Relaxed crystal structures

Cr12P7 (P-6), relaxed in r2SCAN+rVV10:
{"group": "P-6", "cell": {"a": 8.911, "c": 3.464}, "sites": [["Cr", "3j", 0.0173, 0.27, 0], ["Cr", "3j", 0.1381, 0.6281, 0], ["Cr", "3k", 0.2088, 0.1984, 0.5], ["Cr", "3k", 0.519, 0.1413, 0.5], ["P", "1a", 0, 0, 0], ["P", "3j", 0.4392, 0.2826, 0], ["P", "3k", 0.1639, 0.4542, 0.5]]}

Cr12P7 (P-6), no spin, relaxed in r2SCAN+rVV10:
{"group": "P-6", "cell": {"a": 9.024, "c": 3.078}, "sites": [["Cr", "3j", 0.0132, 0.2588, 0], ["Cr", "3j", 0.1283, 0.6179, 0], ["Cr", "3k", 0.2124, 0.1936, 0.5], ["Cr", "3k", 0.4956, 0.1419, 0.5], ["P", "1a", 0, 0, 0], ["P", "3j", 0.4489, 0.2988, 0], ["P", "3k", 0.1744, 0.4561, 0.5]]}

Mn5Ge (Cmmm), relaxed in r2SCAN+rVV10:
{"group": "Cmmm", "cell": {"a": 3.875, "b": 10.962, "c": 3.857}, "sites": [["Mn", "2a", 0, 0, 0], ["Mn", "4i", 0, 0.3341, 0], ["Mn", "4j", 0, 0.1677, 0.5], ["Ge", "2c", 0.5, 0, 0.5]]}

Fe3Pd8 (C2/m), relaxed in r2SCAN+rVV10:
{"group": "C2/m", "cell": {"a": 8.611, "b": 3.783, "c": 9.936, "beta": 105.87}, "sites": [["Fe", "2a", 0, 0, 0], ["Fe", "4i", 0.0945, 0, 0.6387], ["Pd", "4i", 0.1834, 0, 0.2745], ["Pd", "4i", 0.2765, 0, 0.9102], ["Pd", "4i", 0.3688, 0, 0.5455], ["Pd", "4i", 0.4539, 0, 0.1828]]}
